Relaxed structures from a DFT study of interstitial O in a stack of monoclinic HfO2(010) between Pt(111) electrodes

They can include metastable forms and reference structures, such as a clean host or a free molecule. Learned potentials proposed many of the starting structures, and made any amorphous part.

A periodic cell (Hf56O113Pt80), relaxed in r2SCAN:
249
Lattice="10.9768 0 0 3.1423 9.7328 0 -0.1696 0.1661 30.4492" pbc="T T T"
Pt 6.239 4.584 0.026
Pt 11.847 4.749 0.01
Pt 7.869 7.19 0.022
Pt 6.637 9.643 0.026
Pt 7.551 2.18 0.089
Pt 10.296 2.299 0.063
Pt 9.059 4.786 0.076
Pt 5.119 7.112 0.109
Pt 10.542 7.22 0.061
Pt 3.793 9.639 0.106
Pt 9.328 9.607 0.076
Pt 11.99 9.561 0.14
Pt 2.327 7.156 0.203
Pt 0.724 1.495 2.318
Pt 3.469 1.456 2.28
Pt 2.184 3.898 2.26
Pt 4.923 3.851 2.267
Pt 7.689 3.86 2.34
Pt 10.431 3.898 2.345
Pt 3.697 6.285 2.32
Pt 6.436 6.285 2.299
Pt 5.154 8.788 2.308
Pt 6.176 1.433 2.403
Pt 9.168 6.309 2.394
Pt 11.908 6.336 2.418
Pt 7.903 8.744 2.398
Pt 13.382 8.76 2.447
Pt 8.948 1.447 2.454
Pt 10.627 8.758 2.479
Pt 3.561 3.008 4.54
Pt 2.093 0.589 4.606
Pt 6.313 2.997 4.605
Pt 11.8 3.025 4.624
Pt 2.32 5.447 4.611
Pt 5.048 5.437 4.551
Pt 7.795 5.461 4.606
Pt 3.774 7.88 4.641
Pt 6.505 7.883 4.582
Pt 4.829 0.57 4.666
Pt 10.337 0.599 4.701
Pt 9.061 3.038 4.677
Pt 10.544 5.46 4.685
Pt 9.282 7.897 4.69
Pt 12.034 7.896 4.739
Pt 7.595 0.597 4.764
Pt 3.678 4.604 6.815
Pt 6.468 4.607 6.796
Pt 5.164 7.029 6.828
Pt 2.199 2.137 6.888
Pt 4.924 2.139 6.863
Pt 11.901 4.606 6.923
Pt 7.949 7.012 6.886
Pt 3.85 9.44 6.921
Pt 6.606 9.403 6.911
Pt 7.741 2.213 6.986
Pt 10.441 2.175 6.975
Pt 9.187 4.598 6.979
Pt 2.433 7.029 7.008
Pt 10.653 7.052 6.996
Pt 9.347 9.463 7.015
Pt 12.104 9.467 7.061
Pt 5.114 3.821 8.997
Pt 6.352 1.42 9.137
Pt 2.365 3.79 9.082
Pt 6.527 6.186 9.097
Pt 0.729 1.224 9.16
Pt 3.543 1.218 9.151
Pt 3.801 6.259 9.24
Pt 12.045 6.205 9.289
Pt 7.92 8.46 9.271
Pt 5.18 8.576 9.279
Pt 10.691 8.643 9.321
Pt 10.605 3.768 9.444
Pt 7.914 3.916 9.364
Pt 9.049 1.355 9.46
Pt 9.388 6.184 9.476
Pt 13.429 8.609 9.475
O 6.334 1.786 11.09
O 2.417 3.681 11.082
O 3.535 0.901 11.158
O 0.848 1.163 11.163
O 4.327 6.076 11.211
O 7.794 8.024 11.347
O 7.591 4.372 11.383
O 10.328 8.88 11.364
Hf 6.332 6.165 11.832
Hf 11.586 3.005 11.86
Hf 5.301 0.297 12.012
Hf 12.382 8.846 11.967
Hf 9.586 7.04 12.237
Hf 7.886 2.541 12.275
Hf 5.194 9.67 12.311
Hf 3.485 4.674 12.465
O 9.906 2.481 12.825
O 11.694 7.197 12.758
O 5.498 4.718 12.93
O 5.441 7.727 13.244
O 3.098 9.069 13.168
O 8.533 0.467 13.317
O 7.793 6.507 13.333
O 3.742 0.112 13.413
O 6.193 1.639 13.441
O 1.469 4.15 13.374
O 1.394 1.487 13.516
O 10.081 5.474 13.463
O 3.844 3.045 13.625
O 9.228 8.62 13.586
O 3.029 6.091 13.775
O 7.75 3.536 13.964
Hf 10.375 1.063 14.403
Hf 11.954 5.891 14.44
Hf 5.695 3.452 14.586
Hf 7.244 8.219 14.597
Hf 6.977 0.294 14.943
Hf 8.569 5.17 14.893
Hf 3.88 7.547 14.898
Hf 2.315 2.757 14.953
O 6.463 5.19 15.356
O 11.191 2.586 15.487
O 12.816 7.463 15.498
O 8.163 9.728 15.704
O 8.861 0.858 15.857
O 5.695 8.128 15.902
O 3.404 9.41 15.875
O 6.495 1.994 16.022
O 1.812 4.515 16
O 10.49 5.718 15.954
O 8.138 6.904 16.034
O 4.179 3.303 16.064
O 2.617 1.308 16.306
O 10.47 8.565 16.287
O 8.884 3.852 16.409
O 4.179 6.15 16.386
Hf 10.888 3.907 17.032
Hf 12.432 8.817 17.016
Hf 4.635 1.477 17.094
Hf 6.147 6.007 17.23
Hf 4.932 9.531 17.448
Hf 7.976 2.432 17.544
Hf 9.617 7.115 17.503
O 6.484 4.013 17.607
Hf 3.293 4.703 17.571
O 10.094 2.367 18.076
O 11.569 7.344 18.178
O 6.92 9.729 18.192
O 3.022 8.995 18.443
O 1.437 4.105 18.534
O 8.482 0.471 18.551
O 6.118 1.625 18.606
O 3.804 2.913 18.586
O 10.075 5.317 18.611
O 7.727 6.494 18.599
O 5.39 7.814 18.567
O 4.931 5.296 18.804
O 2.762 6.243 18.783
O 1.453 1.187 18.922
O 9.281 8.489 18.958
O 7.972 3.344 19.36
Hf 10.397 1.037 19.57
Hf 5.788 3.57 19.554
Hf 11.918 5.932 19.612
Hf 7.278 8.333 19.618
Hf 3.847 7.474 19.976
Hf 6.971 0.304 20.052
Hf 2.281 2.673 20.051
Hf 8.597 5.103 20.154
O 11.221 2.55 20.715
O 6.609 4.953 20.83
O 12.79 7.398 20.768
O 8.092 9.843 20.761
O 8.901 0.834 21.094
O 4.192 3.262 21.095
O 5.778 8.114 21.106
O 3.427 9.317 21.121
O 1.827 4.486 21.161
O 10.454 5.729 21.154
O 6.523 2.017 21.309
O 8.12 6.936 21.257
O 2.626 1.321 21.545
O 4.193 6.186 21.517
O 10.446 8.655 21.581
O 8.929 3.806 21.698
Hf 4.655 1.484 22.216
Hf 10.918 3.878 22.213
Hf 6.218 6.357 22.215
Hf 12.49 8.784 22.181
Hf 3.373 4.645 22.584
Hf 4.95 9.512 22.594
Hf 8.085 2.214 22.683
Hf 9.672 7.151 22.676
O 10.14 2.341 23.337
O 5.356 4.862 23.374
O 11.689 7.277 23.383
O 7.023 9.661 23.351
O 3.813 2.882 23.718
O 1.459 4.059 23.717
O 10.107 5.317 23.745
O 5.403 7.739 23.724
O 3.05 8.911 23.653
O 8.512 0.434 23.774
O 7.752 6.594 23.773
O 6.177 1.62 23.897
O 1.534 1.101 24.146
O 7.691 3.642 24.063
O 2.989 6.014 24.086
O 9.421 8.411 24.345
Hf 10.454 0.972 24.763
Hf 5.682 3.467 24.775
Hf 11.977 5.842 24.752
Hf 7.362 8.394 24.833
Hf 3.913 7.477 25.128
Hf 8.531 5.156 25.15
Hf 2.324 2.669 25.254
Hf 7.058 0.267 25.413
O 6.584 4.922 25.919
O 11.298 2.407 25.966
O 8.183 9.823 26.073
O 8.951 0.703 26.204
O 4.221 3.102 26.211
O 10.382 5.662 26.207
O 12.88 7.155 26.169
O 5.783 8.108 26.193
O 3.441 9.186 26.224
O 8.932 3.56 26.358
O 1.764 4.406 26.381
O 4.266 6.031 26.611
O 8.108 6.88 26.633
O 2.609 1.333 26.792
O 6.577 1.999 26.782
O 10.621 8.52 27.089
Hf 10.721 3.767 27.317
Hf 6.203 6.299 27.387
Hf 12.688 8.926 27.422
Hf 4.577 1.508 27.451
Hf 5.002 9.412 27.719
Hf 2.628 5.657 27.762
Hf 9.82 6.819 27.876
Hf 7.764 3.198 27.992
O 6.305 4.589 28.448
O 8.934 4.98 28.429
O 11.514 5.394 28.408
O 9.69 2.485 28.514
O 6.896 9.618 28.48
O 13.145 7.384 28.646
O 5.047 7.511 28.565
O 3.23 9.842 28.562
Pt 4.687 2.396 30.164
Pt 3.384 4.799 30.209
Pt 1.96 2.481 30.358

A periodic cell (Hf56O113Pt80), relaxed in r2SCAN:
249
Lattice="10.9768 0 0 3.1423 9.7328 0 -0.1696 0.1661 30.4492" pbc="T T T"
Pt 6.232 4.594 0.023
Pt 11.844 4.752 0.006
Pt 6.647 9.646 0.016
Pt 9.334 9.613 0.048
Pt 7.549 2.187 0.058
Pt 10.287 2.305 0.055
Pt 9.051 4.788 0.06
Pt 5.137 7.133 0.113
Pt 10.556 7.231 0.055
Pt 11.993 9.567 0.094
Pt 3.796 9.656 0.118
Pt 2.339 7.17 0.206
Pt 2.174 3.908 2.246
Pt 0.721 1.511 2.321
Pt 3.464 1.465 2.26
Pt 4.916 3.861 2.255
Pt 7.683 3.866 2.332
Pt 10.421 3.91 2.345
Pt 3.696 6.296 2.323
Pt 6.441 6.299 2.289
Pt 5.151 8.801 2.316
Pt 6.17 1.443 2.379
Pt 8.943 1.456 2.444
Pt 9.166 6.322 2.375
Pt 11.904 6.349 2.415
Pt 7.902 8.75 2.376
Pt 13.378 8.775 2.449
Pt 10.627 8.777 2.467
Pt 3.552 3.021 4.518
Pt 5.047 5.453 4.546
Pt 2.089 0.602 4.609
Pt 4.826 0.585 4.65
Pt 6.309 3.008 4.589
Pt 11.794 3.037 4.62
Pt 2.317 5.463 4.605
Pt 7.796 5.476 4.593
Pt 6.506 7.898 4.579
Pt 10.332 0.61 4.712
Pt 9.059 3.049 4.68
Pt 10.54 5.475 4.688
Pt 3.775 7.898 4.655
Pt 9.28 7.912 4.675
Pt 12.034 7.91 4.734
Pt 7.594 0.611 4.762
Pt 4.922 2.153 6.845
Pt 3.676 4.622 6.795
Pt 6.469 4.625 6.782
Pt 5.168 7.055 6.84
Pt 2.194 2.151 6.88
Pt 11.901 4.622 6.913
Pt 7.952 7.031 6.881
Pt 6.602 9.416 6.912
Pt 3.855 9.46 6.949
Pt 7.738 2.222 6.987
Pt 10.434 2.179 6.992
Pt 9.183 4.614 6.976
Pt 2.441 7.051 7.018
Pt 10.654 7.069 6.991
Pt 9.347 9.479 7.009
Pt 12.106 9.481 7.074
Pt 5.112 3.833 8.974
Pt 3.539 1.231 9.139
Pt 6.352 1.427 9.142
Pt 2.368 3.813 9.064
Pt 6.529 6.205 9.089
Pt 0.723 1.228 9.185
Pt 3.805 6.275 9.242
Pt 12.047 6.228 9.294
Pt 7.921 8.48 9.274
Pt 10.704 8.661 9.321
Pt 10.59 3.804 9.416
Pt 7.899 3.923 9.35
Pt 5.18 8.592 9.37
Pt 9.04 1.368 9.543
Pt 9.378 6.208 9.506
Pt 13.44 8.62 9.511
O 6.336 1.804 11.107
O 2.429 3.691 11.079
O 3.57 0.937 11.158
O 0.871 1.239 11.212
O 4.367 6.001 11.209
O 7.548 4.371 11.405
O 7.776 8.006 11.402
O 10.307 8.869 11.39
Hf 11.545 3.101 11.751
Hf 6.352 6.151 11.804
Hf 12.358 8.832 11.938
Hf 5.327 0.287 11.982
Hf 7.926 2.533 12.214
Hf 9.584 7.003 12.205
Hf 5.233 9.682 12.243
Hf 3.498 4.65 12.468
O 11.681 7.156 12.724
O 9.955 2.482 12.853
O 5.493 4.782 13.045
O 3.068 9.029 13.18
O 8.545 0.464 13.338
O 5.453 7.754 13.256
O 3.779 0.127 13.393
O 1.469 4.107 13.37
O 7.789 6.462 13.37
O 6.208 1.61 13.464
O 10.079 5.43 13.456
O 1.42 1.349 13.628
O 3.847 3.006 13.61
O 9.255 8.592 13.619
O 3.009 6.088 13.751
O 7.766 3.511 13.944
Hf 10.399 1.068 14.352
Hf 11.951 5.862 14.392
Hf 5.709 3.393 14.537
Hf 7.292 8.232 14.499
Hf 3.857 7.593 14.793
Hf 7.014 0.29 14.933
Hf 2.312 2.696 14.929
Hf 8.586 5.107 14.899
O 12.775 7.488 15.412
O 11.2 2.555 15.532
O 6.525 5.004 15.553
O 8.196 9.735 15.688
O 8.896 0.844 15.888
O 5.748 8.097 15.894
O 3.42 9.367 15.92
O 4.197 3.219 16.046
O 1.847 4.489 15.979
O 10.492 5.669 15.953
O 8.148 6.9 15.995
O 6.545 2.023 16.08
O 10.495 8.583 16.344
O 2.621 1.272 16.352
O 4.131 6.243 16.355
O 8.877 3.793 16.459
Hf 10.916 3.886 17.047
Hf 6.196 6.306 17.039
Hf 12.496 8.755 16.985
Hf 4.638 1.41 17.08
Hf 8.088 2.248 17.527
Hf 3.378 4.671 17.46
Hf 9.676 7.079 17.476
Hf 4.939 9.496 17.467
O 5.395 4.718 18.035
O 11.73 7.191 18.097
O 10.106 2.363 18.172
O 6.947 9.631 18.179
O 1.482 4.073 18.509
O 7.788 6.531 18.472
O 3.052 8.933 18.482
O 8.524 0.42 18.569
O 6.165 1.65 18.578
O 3.831 2.847 18.639
O 10.106 5.293 18.633
O 5.39 7.699 18.598
O 1.489 1.129 18.948
O 7.715 3.593 19.028
O 3.085 5.973 19.016
O 9.354 8.422 18.986
Hf 10.443 0.983 19.626
Hf 5.69 3.438 19.632
Hf 12.013 5.875 19.633
Hf 7.306 8.277 19.646
Hf 6.992 0.233 20.077
Hf 2.299 2.658 20.073
Hf 8.574 5.122 20.094
Hf 3.862 7.535 20.08
O 6.245 5.454 20.234
O 12.793 7.432 20.718
O 8.104 9.815 20.749
O 11.289 2.48 20.754
O 8.903 0.796 21.088
O 4.219 3.283 21.137
O 10.47 5.718 21.122
O 5.764 8.152 21.123
O 1.833 4.462 21.18
O 8.099 6.874 21.23
O 3.422 9.34 21.18
O 6.534 1.968 21.257
O 6.737 4.593 21.332
O 9.006 3.65 21.46
O 2.668 1.318 21.563
O 4.148 6.228 21.624
O 10.436 8.641 21.604
Hf 10.918 3.877 22.194
Hf 12.481 8.774 22.23
Hf 4.671 1.449 22.259
Hf 6.148 6.402 22.302
Hf 8.099 2.214 22.678
Hf 3.345 4.651 22.675
Hf 9.656 7.127 22.693
Hf 4.956 9.544 22.655
O 10.11 2.378 23.359
O 11.671 7.253 23.365
O 7.028 9.649 23.372
O 5.28 4.929 23.503
O 3.818 2.864 23.732
O 1.455 4.068 23.724
O 10.077 5.295 23.706
O 5.389 7.753 23.743
O 3.041 8.928 23.681
O 8.51 0.436 23.758
O 7.74 6.61 23.763
O 6.185 1.626 23.866
O 7.668 3.697 23.964
O 2.95 6.039 24.116
O 1.521 1.135 24.152
O 9.426 8.399 24.34
Hf 10.444 0.99 24.796
Hf 5.685 3.456 24.814
Hf 11.956 5.846 24.788
Hf 7.368 8.379 24.894
Hf 8.522 5.153 25.165
Hf 3.882 7.481 25.198
Hf 2.319 2.685 25.297
Hf 7.055 0.247 25.439
O 11.303 2.411 25.992
O 6.607 4.894 25.952
O 8.191 9.828 26.072
O 8.937 0.705 26.202
O 4.209 3.124 26.227
O 10.354 5.68 26.186
O 12.864 7.184 26.162
O 5.76 8.117 26.201
O 8.937 3.533 26.305
O 3.425 9.21 26.25
O 1.75 4.424 26.38
O 4.259 6.029 26.637
O 8.084 6.903 26.591
O 6.563 2.021 26.723
O 2.619 1.326 26.78
O 10.597 8.531 27.082
Hf 10.698 3.789 27.334
Hf 6.204 6.311 27.43
Hf 4.571 1.521 27.476
Hf 12.664 8.958 27.482
Hf 2.618 5.649 27.807
Hf 4.99 9.431 27.753
Hf 9.793 6.835 27.916
Hf 7.749 3.21 27.971
O 6.288 4.585 28.444
O 8.921 4.976 28.366
O 11.487 5.442 28.385
O 9.669 2.493 28.496
O 6.9 9.615 28.46
O 2.201 7.395 28.638
O 5.028 7.53 28.561
O 3.219 9.877 28.574
Pt 4.686 2.398 30.128
Pt 3.379 4.796 30.21
Pt 1.951 2.479 30.314
Pt 7.713 7.353 30.395

A periodic cell (Hf56O113Pt80), relaxed in r2SCAN:
249
Lattice="10.9768 0 0 3.1423 9.7328 0 -0.1696 0.1661 30.4492" pbc="T T T"
Pt 6.225 4.596 0.018
Pt 11.824 4.76 0.011
Pt 6.627 9.664 0.034
Pt 7.54 2.195 0.11
Pt 10.286 2.309 0.068
Pt 9.039 4.797 0.072
Pt 5.104 7.128 0.117
Pt 7.857 7.21 0.05
Pt 10.525 7.229 0.06
Pt 3.784 9.649 0.108
Pt 9.316 9.62 0.094
Pt 13.286 7.167 0.215
Pt 11.979 9.574 0.166
Pt 0.712 1.506 2.322
Pt 3.457 1.471 2.29
Pt 2.172 3.914 2.265
Pt 4.915 3.867 2.268
Pt 7.681 3.876 2.346
Pt 10.419 3.912 2.347
Pt 3.691 6.302 2.323
Pt 6.427 6.295 2.305
Pt 5.145 8.802 2.314
Pt 6.165 1.446 2.413
Pt 9.159 6.322 2.4
Pt 11.898 6.35 2.423
Pt 7.891 8.757 2.411
Pt 8.938 1.461 2.467
Pt 10.616 8.769 2.492
Pt 13.374 8.773 2.458
Pt 3.551 3.024 4.543
Pt 2.081 0.601 4.611
Pt 6.303 3.012 4.607
Pt 11.791 3.04 4.626
Pt 2.308 5.463 4.613
Pt 5.039 5.453 4.552
Pt 7.787 5.477 4.612
Pt 6.495 7.897 4.59
Pt 4.817 0.584 4.67
Pt 10.327 0.613 4.711
Pt 9.052 3.053 4.685
Pt 10.533 5.474 4.692
Pt 3.764 7.894 4.65
Pt 9.273 7.912 4.702
Pt 12.026 7.91 4.749
Pt 7.585 0.612 4.778
Pt 3.668 4.619 6.81
Pt 6.458 4.624 6.796
Pt 5.156 7.046 6.837
Pt 2.189 2.15 6.888
Pt 4.917 2.153 6.86
Pt 11.89 4.619 6.926
Pt 7.941 7.027 6.896
Pt 6.594 9.414 6.918
Pt 3.842 9.454 6.933
Pt 7.732 2.228 6.995
Pt 10.43 2.187 6.982
Pt 9.175 4.612 6.99
Pt 2.427 7.044 7.02
Pt 10.644 7.065 7.006
Pt 9.336 9.478 7.024
Pt 12.095 9.482 7.075
Pt 5.106 3.833 8.99
Pt 3.539 1.232 9.144
Pt 6.346 1.432 9.145
Pt 2.358 3.805 9.079
Pt 6.52 6.203 9.099
Pt 0.721 1.237 9.162
Pt 3.794 6.269 9.244
Pt 12.037 6.219 9.294
Pt 7.91 8.473 9.286
Pt 5.169 8.589 9.322
Pt 10.684 8.655 9.329
Pt 10.591 3.789 9.446
Pt 7.898 3.931 9.373
Pt 9.039 1.37 9.493
Pt 9.376 6.198 9.505
Pt 13.425 8.622 9.487
O 6.332 1.808 11.102
O 2.427 3.69 11.079
O 3.557 0.927 11.15
O 0.859 1.207 11.166
O 4.368 6.001 11.199
O 7.532 4.382 11.403
O 7.771 8.016 11.386
O 10.303 8.883 11.374
Hf 11.572 3.049 11.827
Hf 6.341 6.175 11.846
Hf 5.317 0.304 12
Hf 12.361 8.839 11.954
Hf 9.575 7.021 12.238
Hf 7.906 2.544 12.256
Hf 5.209 9.687 12.268
Hf 3.493 4.657 12.482
O 11.669 7.173 12.72
O 9.923 2.487 12.838
O 5.485 4.823 13.078
O 3.09 9.068 13.137
O 5.447 7.764 13.242
O 8.537 0.471 13.318
O 3.757 0.145 13.397
O 1.477 4.132 13.366
O 10.068 5.445 13.449
O 7.781 6.495 13.388
O 1.405 1.451 13.535
O 6.206 1.638 13.458
O 3.855 3.026 13.622
O 9.244 8.622 13.604
O 3 6.112 13.724
O 7.747 3.546 13.943
Hf 10.396 1.059 14.377
Hf 11.944 5.873 14.408
Hf 7.289 8.268 14.545
Hf 5.707 3.421 14.578
Hf 3.86 7.576 14.821
Hf 8.579 5.124 14.935
Hf 7.002 0.311 14.95
Hf 2.323 2.712 14.954
O 12.78 7.517 15.372
O 11.216 2.551 15.51
O 6.53 5.001 15.619
O 8.189 9.768 15.69
O 8.894 0.846 15.859
O 10.47 5.667 15.922
O 5.743 8.106 15.895
O 3.434 9.389 15.86
O 1.848 4.506 15.961
O 8.132 6.92 16.021
O 6.542 2.038 16.088
O 4.213 3.257 16.063
O 2.633 1.286 16.334
O 4.137 6.234 16.343
O 10.471 8.599 16.314
O 8.889 3.767 16.419
Hf 10.91 3.88 17.047
Hf 12.49 8.764 16.987
Hf 4.653 1.461 17.139
Hf 6.18 6.339 17.105
Hf 3.356 4.672 17.496
Hf 9.664 7.103 17.473
Hf 4.935 9.51 17.484
Hf 8.083 2.255 17.554
O 11.701 7.147 17.935
O 10.107 2.363 18.166
O 5.376 4.84 18.195
O 6.961 9.658 18.178
O 3.06 8.964 18.411
O 8.513 0.415 18.547
O 1.472 4.061 18.474
O 7.744 6.51 18.546
O 6.167 1.695 18.624
O 3.813 2.885 18.612
O 10.121 5.308 18.578
O 5.39 7.745 18.605
O 1.496 1.146 18.925
O 2.973 6.043 18.924
O 7.747 3.63 18.957
O 9.369 8.425 18.979
Hf 10.446 0.953 19.634
Hf 11.966 5.917 19.568
Hf 7.31 8.309 19.646
Hf 5.731 3.554 19.735
Hf 7.021 0.226 20.111
Hf 2.312 2.645 20.077
Hf 8.647 5.085 20.112
Hf 3.786 7.45 20.148
O 12.55 7.692 20.343
O 11.307 2.475 20.744
O 8.136 9.806 20.762
O 4.669 5.713 20.89
O 6.835 4.754 20.977
O 8.917 0.788 21.092
O 4.191 3.19 21.12
O 1.84 4.488 21.108
O 10.498 5.712 21.124
O 5.778 8.087 21.134
O 3.457 9.382 21.138
O 8.158 6.902 21.197
O 6.546 1.993 21.282
O 2.668 1.248 21.53
O 9.038 3.622 21.461
O 10.453 8.649 21.661
Hf 6.294 6.325 22.137
O 3.072 6.973 22.068
Hf 10.954 3.859 22.181
Hf 12.581 8.598 22.178
Hf 4.649 1.467 22.251
Hf 3.424 4.968 22.428
Hf 4.96 9.488 22.633
Hf 8.132 2.167 22.655
Hf 9.689 7.127 22.701
O 5.33 4.963 23.324
O 10.124 2.369 23.355
O 11.692 7.199 23.403
O 7.032 9.646 23.378
O 3.828 2.923 23.673
O 1.407 4.038 23.717
O 10.076 5.269 23.708
O 7.789 6.596 23.736
O 5.431 7.7 23.727
O 3.076 8.938 23.719
O 8.53 0.415 23.767
O 6.186 1.624 23.902
O 7.666 3.682 23.946
O 1.543 1.125 24.125
O 3.023 5.831 24.308
O 9.44 8.388 24.363
Hf 5.641 3.51 24.683
Hf 10.453 0.975 24.758
Hf 11.976 5.771 24.779
Hf 7.372 8.36 24.844
Hf 8.513 5.119 25.114
Hf 3.919 7.447 25.111
Hf 2.352 2.702 25.19
Hf 7.068 0.265 25.402
O 6.556 4.939 25.864
O 11.304 2.396 25.968
O 8.189 9.81 26.068
O 8.958 0.688 26.205
O 4.251 3.108 26.172
O 10.366 5.625 26.195
O 12.864 7.13 26.199
O 5.786 8.095 26.194
O 3.446 9.156 26.235
O 8.901 3.541 26.349
O 1.749 4.371 26.42
O 8.107 6.867 26.615
O 2.624 1.334 26.745
O 4.265 6.052 26.686
O 6.594 1.954 26.826
O 10.626 8.505 27.098
Hf 10.712 3.742 27.3
Hf 4.583 1.513 27.414
Hf 6.2 6.283 27.386
Hf 12.697 8.905 27.41
Hf 5.011 9.427 27.691
Hf 2.607 5.654 27.763
Hf 9.818 6.803 27.85
Hf 7.754 3.177 27.999
O 6.284 4.564 28.435
O 8.898 4.984 28.432
O 11.484 5.388 28.411
O 9.682 2.481 28.521
O 6.894 9.664 28.493
O 5.125 7.548 28.591
O 3.243 9.836 28.564
O 13.143 7.384 28.669
Pt 4.676 2.413 30.183
Pt 3.367 4.814 30.229
Pt 1.948 2.495 30.371
